Relaxed structures: I4/mmm WSi2(101) on F-43m AlSb(110)

4 cells of WSi2(101) on 2 of AlSb(110), with [010] along [001]; the film is strained by +3.5% and −3.8% in the plane and +0.5% along its normal. The learned potential PET-MAD placed the film on the substrate, for up to three pairs of terminations. DFT then relaxed up to 6 Å on each side of the interface, with the rest of the substrate held and the rest of the film rigid, and the same atoms of each slab alone.

The interface (22 Al, 22 Sb, 32 Si and 16 W atoms), relaxed in r2SCAN+rVV10:
92
Lattice="0 6.1652 0 -8.7189 0 0 0 0 48" pbc="T T F"
Sb -6.543 1.735 6.776
Sb -2.184 1.735 6.776
Al -4.366 0.486 7.586
Al -0.007 0.486 7.586
Al -6.537 3.056 9.104
Al -2.177 3.056 9.104
Sb -8.717 4.606 9.242
Sb -4.357 4.606 9.242
Al -4.36 0.02 11.402
Al -0.001 0.02 11.402
Sb -6.538 1.57 11.356
Sb -2.178 1.57 11.356
Al -6.539 3.083 13.559
Al -2.18 3.083 13.559
Sb -4.359 4.624 13.559
Sb 0 4.624 13.559
Al -4.359 0 15.738
Al 0 0 15.738
Sb -6.539 1.541 15.738
Sb -2.18 1.541 15.738
Al -6.539 3.083 17.918
Al -2.18 3.083 17.918
Sb -4.359 4.624 17.918
Sb 0 4.624 17.918
Al -4.359 0 20.098
Al 0 0 20.098
Sb -6.539 1.541 20.098
Sb -2.18 1.541 20.098
Al -6.539 3.083 22.278
Al -2.18 3.083 22.278
Sb -4.359 4.624 22.278
Sb 0 4.624 22.278
Sb -6.553 1.549 24.43
Sb -2.197 1.481 24.413
Al -4.408 0.002 24.461
Al -8.699 6.154 24.463
Al -2.248 3.197 26.411
Al -6.503 3.064 26.606
Sb 0 4.574 26.604
Sb -4.397 4.678 26.687
Sb -6.464 1.106 28.527
Sb -1.67 1.987 28.662
Al -0.176 5.955 28.886
Al -4.551 5.325 29.304
Si -2.763 0.676 30.495
Si -7.117 2.5 30.545
Si -2.693 4.035 30.494
Si -7.1 5.3 30.576
W -5.285 0.838 31.405
W -0.924 2.398 31.447
W -5.266 3.921 31.524
W -0.872 5.465 31.525
Si -7.763 0.856 32.347
Si -3.411 2.369 32.309
Si -7.786 3.913 32.469
Si -3.405 5.44 32.47
Si -1.527 0.859 33.405
Si -5.875 2.362 33.42
Si -1.532 3.903 33.419
Si -5.884 5.478 33.391
W -4.014 0.838 34.409
W -8.369 2.371 34.417
W -4.013 3.908 34.423
W -8.376 5.471 34.417
Si -6.499 0.834 35.414
Si -2.144 2.379 35.412
Si -6.497 3.922 35.413
Si -2.141 5.463 35.414
Si -0.248 0.836 36.411
Si -4.607 2.377 36.411
Si -0.248 3.919 36.411
Si -4.607 5.46 36.411
W -2.751 0.838 37.379
W -7.111 2.379 37.379
W -2.751 3.92 37.379
W -7.111 5.462 37.379
Si -5.252 0.837 38.395
Si -0.892 2.378 38.395
Si -5.252 3.92 38.395
Si -0.892 5.461 38.395
Si -7.725 0.835 39.406
Si -3.366 2.377 39.406
Si -7.725 3.918 39.406
Si -3.366 5.459 39.406
W -1.508 0.835 40.296
W -5.867 2.377 40.296
W -1.508 3.918 40.296
W -5.867 5.459 40.296
Si -4.018 0.835 41.281
Si -8.377 2.376 41.281
Si -4.018 3.917 41.281
Si -8.377 5.458 41.281

The strained slab of I4/mmm WSi2(101) alone (32 Si and 16 W atoms), relaxed in r2SCAN+rVV10:
48
Lattice="0 6.1652 0 -8.7189 0 0 0 0 24" pbc="T T F"
Si -2.732 0.833 6.575
Si -7.092 2.374 6.576
Si -2.732 3.916 6.575
Si -7.092 5.457 6.576
W -5.271 0.833 7.583
W -0.911 2.374 7.583
W -5.271 3.916 7.583
W -0.911 5.457 7.583
Si -7.779 0.833 8.438
Si -3.419 2.374 8.438
Si -7.779 3.916 8.437
Si -3.419 5.457 8.438
Si -1.537 0.833 9.486
Si -5.896 2.374 9.486
Si -1.537 3.916 9.486
Si -5.896 5.457 9.486
W -4.02 0.833 10.51
W -8.379 2.374 10.51
W -4.02 3.916 10.51
W -8.379 5.457 10.51
Si -6.504 0.833 11.479
Si -2.145 2.374 11.479
Si -6.504 3.916 11.479
Si -2.145 5.457 11.479
Si -0.255 0.832 12.5
Si -4.614 2.373 12.5
Si -0.255 3.915 12.5
Si -4.614 5.456 12.5
W -2.758 0.834 13.468
W -7.118 2.375 13.468
W -2.758 3.917 13.468
W -7.118 5.458 13.468
Si -5.259 0.833 14.483
Si -0.9 2.374 14.483
Si -5.259 3.916 14.483
Si -0.9 5.457 14.483
Si -7.732 0.832 15.494
Si -3.373 2.373 15.494
Si -7.732 3.914 15.494
Si -3.373 5.455 15.494
W -1.515 0.832 16.384
W -5.874 2.373 16.384
W -1.515 3.914 16.384
W -5.874 5.455 16.384
Si -4.025 0.831 17.369
Si -8.384 2.372 17.369
Si -4.025 3.913 17.369
Si -8.384 5.455 17.369
